Relaxed structures: Fm-3m Pt(110) on Cmcm ZrGe2(021)

6 cells of Pt(110) on 2 of ZrGe2(021), with [001] along [100]; the film is strained by +1.2% and −3.2% in the plane and +2.0% along its normal. The learned potential PET-MAD placed the film on the substrate, for up to three pairs of terminations. DFT then relaxed up to 6 Å on each side of the interface, with the rest of the substrate held and the rest of the film rigid, and the same atoms of each slab alone.

The interface (Ge32Pt54Zr16), relaxed in r2SCAN+rVV10:
102
Lattice="3.81 0 0 0 16.8986 0 0 0 38.4" pbc="T T F"
Ge 1.906 5.065 6.611
Ge 0.001 13.514 6.611
Ge 1.909 1.159 6.928
Ge 0.004 9.609 6.928
Zr 0 6.876 7.754
Zr 1.905 15.325 7.754
Zr 3.808 3.267 7.933
Zr 1.903 11.716 7.933
Ge 0.004 0.446 8.509
Ge 1.909 8.895 8.509
Ge 1.904 5.3 9.083
Ge 3.809 13.749 9.083
Ge 1.903 2.878 9.899
Ge 3.808 11.327 9.899
Ge 0 7.987 10.359
Ge 1.905 16.436 10.359
Zr 3.809 5.197 11.109
Zr 1.904 13.646 11.109
Zr 3.808 1.482 11.347
Zr 1.903 9.931 11.347
Ge 1.905 7.152 12.034
Ge 0 15.601 12.034
Ge 1.905 3.714 12.426
Ge 0 12.164 12.426
Ge 1.905 1.312 13.332
Ge 0 9.761 13.332
Ge 0 6.323 13.723
Ge 1.905 14.773 13.723
Zr 0 3.548 14.412
Zr 1.906 12.011 14.477
Zr 1.905 8.293 14.721
Zr 0 16.722 14.695
Ge 1.906 5.51 15.366
Ge 0.001 13.973 15.571
Ge 1.905 2.012 15.696
Ge 0.002 10.52 15.794
Ge 1.907 16.656 16.811
Ge 0.001 8.181 16.865
Ge 0.001 4.651 17.082
Ge 1.907 13.171 17.192
Zr 0 1.874 17.567
Zr 1.908 10.384 17.753
Zr 1.907 6.559 18.056
Zr 0.003 15.178 18.24
Ge 1.906 3.726 18.552
Ge 0.004 11.792 19.394
Ge 0.011 8.787 19.508
Ge 0.014 0.522 19.772
Pt 1.908 13.392 19.778
Pt 1.918 2.057 20.329
Pt 1.917 7.556 20.507
Pt 1.915 10.333 20.533
Pt 1.917 15.979 20.472
Pt 1.916 4.893 20.628
Pt 0.011 14.513 21.711
Pt 0.012 3.356 21.921
Pt 0.012 11.843 21.881
Pt 0.012 6.23 22.003
Pt 0.012 0.511 22.14
Pt 0.012 9.021 22.11
Pt 1.918 13.234 23.275
Pt 1.917 1.97 23.39
Pt 1.917 4.758 23.378
Pt 1.917 7.579 23.448
Pt 1.918 10.459 23.43
Pt 1.917 15.951 23.375
Pt 0.013 14.609 24.75
Pt 0.013 0.533 24.836
Pt 0.012 3.351 24.797
Pt 0.012 6.162 24.818
Pt 0.013 9.004 24.846
Pt 0.013 11.849 24.778
Pt 1.917 1.954 26.226
Pt 1.917 4.77 26.226
Pt 1.917 7.587 26.226
Pt 1.917 10.403 26.226
Pt 1.917 13.22 26.226
Pt 1.917 16.036 26.226
Pt 0.012 0.546 27.619
Pt 0.012 3.362 27.619
Pt 0.012 6.179 27.619
Pt 0.012 8.995 27.619
Pt 0.012 11.811 27.619
Pt 0.012 14.628 27.619
Pt 1.917 1.954 29.043
Pt 1.917 4.771 29.043
Pt 1.917 7.587 29.043
Pt 1.917 10.404 29.043
Pt 1.917 13.22 29.043
Pt 1.917 16.037 29.043
Pt 0.016 0.546 30.534
Pt 0.016 3.362 30.534
Pt 0.016 6.179 30.534
Pt 0.016 8.995 30.534
Pt 0.016 11.812 30.534
Pt 0.016 14.628 30.534
Pt 1.922 1.953 31.774
Pt 1.922 4.77 31.774
Pt 1.922 7.586 31.774
Pt 1.922 10.402 31.774
Pt 1.922 13.219 31.774
Pt 1.922 16.035 31.774

The strained slab of Fm-3m Pt(110) alone (Pt54), relaxed in r2SCAN+rVV10:
54
Lattice="3.81 0 0 0 16.8986 0 0 0 25.6" pbc="T T F"
Pt 1.925 1.966 7.29
Pt 1.925 4.782 7.29
Pt 1.925 7.598 7.29
Pt 1.925 10.415 7.29
Pt 1.925 13.231 7.29
Pt 1.925 16.048 7.29
Pt 0.02 0.557 8.53
Pt 0.02 3.374 8.53
Pt 0.02 6.19 8.53
Pt 0.02 9.007 8.53
Pt 0.02 11.823 8.53
Pt 0.02 14.639 8.53
Pt 1.924 1.965 10.012
Pt 1.924 4.782 10.012
Pt 1.924 7.598 10.012
Pt 1.924 10.415 10.012
Pt 1.924 13.231 10.012
Pt 1.924 16.047 10.012
Pt 0.019 0.557 11.399
Pt 0.019 3.373 11.399
Pt 0.019 6.19 11.399
Pt 0.019 9.006 11.399
Pt 0.019 11.823 11.399
Pt 0.019 14.639 11.399
Pt 1.924 1.965 12.807
Pt 1.924 4.782 12.807
Pt 1.924 7.598 12.807
Pt 1.924 10.415 12.807
Pt 1.924 13.231 12.807
Pt 1.924 16.047 12.807
Pt 0.018 0.557 14.199
Pt 0.018 3.374 14.199
Pt 0.018 6.19 14.199
Pt 0.018 9.007 14.199
Pt 0.018 11.823 14.199
Pt 0.018 14.639 14.199
Pt 1.923 1.966 15.623
Pt 1.923 4.782 15.623
Pt 1.923 7.599 15.623
Pt 1.923 10.415 15.623
Pt 1.923 13.232 15.623
Pt 1.923 16.048 15.623
Pt 0.022 0.557 17.115
Pt 0.022 3.374 17.115
Pt 0.022 6.19 17.115
Pt 0.022 9.007 17.115
Pt 0.022 11.823 17.115
Pt 0.022 14.639 17.115
Pt 1.928 1.965 18.355
Pt 1.928 4.781 18.355
Pt 1.928 7.598 18.355
Pt 1.928 10.414 18.355
Pt 1.928 13.23 18.355
Pt 1.928 16.047 18.355
